Relaxed surfaces of Hf2Al3C4 (P63/mmc)

Miller indices refer to the conventional cell with roughly a = 3.3 Å, c = 22.0 Å. A slab's termination, or an adsorbate's site, needn't be the most stable one. Unless it was free, the lattice is the bulk crystal's, which may come from another functional.

A (0001) slab (6 Al, 8 C and 4 Hf atoms), relaxed in r2SCAN with the first 11 atoms held:
18
Lattice="3.3243 0 0 -1.6621 2.8789 0 0 0 35.044" pbc="T T F"
C 0 0 11.003
Hf 0 1.919 12.278
C 1.662 0.96 13.81
Al 0 0 14.505
C 0 0 16.516
Al 1.662 0.96 16.516
Al 0 0 18.528
C 1.662 0.96 19.223
Hf 0 1.919 20.755
C 0 0 22.03
Hf 1.662 0.96 23.305
Al 0 0 7.537
C 0 1.919 8.129
Hf 1.662 0.96 9.759
C 0 1.919 24.693
Al 0 0 25.595
C 0 0 27.555
Al 0 1.919 27.763

A (0001) slab with O added as an adsorbate (18 Al, 24 C, 12 Hf and 1 O atoms), relaxed in r2SCAN with the first 45 atoms held:
55
Lattice="0 5.7579 0 -4.9864 2.8789 0 0 0 35.044" pbc="T T F"
Al -3.324 1.919 6.031
Al 0 1.919 6.031
Al -1.662 4.798 6.031
C 0 0 6.239
C -1.662 2.879 6.239
C -3.324 5.758 6.239
Al 0 0 8.199
Al -1.662 2.879 8.199
Al -3.324 5.758 8.199
C -3.324 1.919 9.101
C 0 1.919 9.101
C -1.662 4.798 9.101
Hf -1.662 0.96 10.489
Hf -3.324 3.839 10.489
Hf 0 3.839 10.489
C 0 0 11.764
C -1.662 2.879 11.764
C -3.324 5.758 11.764
Hf -3.324 1.919 13.039
Hf 0 1.919 13.039
Hf -1.662 4.798 13.039
C -1.662 0.96 14.571
C -3.324 3.839 14.571
C 0 3.839 14.571
Al 0 0 15.266
Al -1.662 2.879 15.266
Al -3.324 5.758 15.266
C 0 0 17.278
Al -1.662 0.96 17.278
C -1.662 2.879 17.278
Al -3.324 3.839 17.278
Al 0 3.839 17.278
C -3.324 5.758 17.278
Al 0 0 19.289
Al -1.662 2.879 19.289
Al -3.324 5.758 19.289
C -1.662 0.96 19.984
C -3.324 3.839 19.984
C 0 3.839 19.984
Hf -3.324 1.919 21.516
Hf 0 1.919 21.516
Hf -1.662 4.798 21.516
C 0 0 22.791
C -1.662 2.879 22.791
C -3.324 5.758 22.791
Hf -1.662 0.96 23.978
Hf -3.324 3.838 24.146
Hf -4.986 6.717 24.146
C -3.428 1.979 25.568
C -1.662 4.677 25.569
C -4.882 4.858 25.569
Al -0.253 0.146 26.364
Al -1.662 2.585 26.365
Al -3.07 5.904 26.365
O -1.661 0.959 27.402
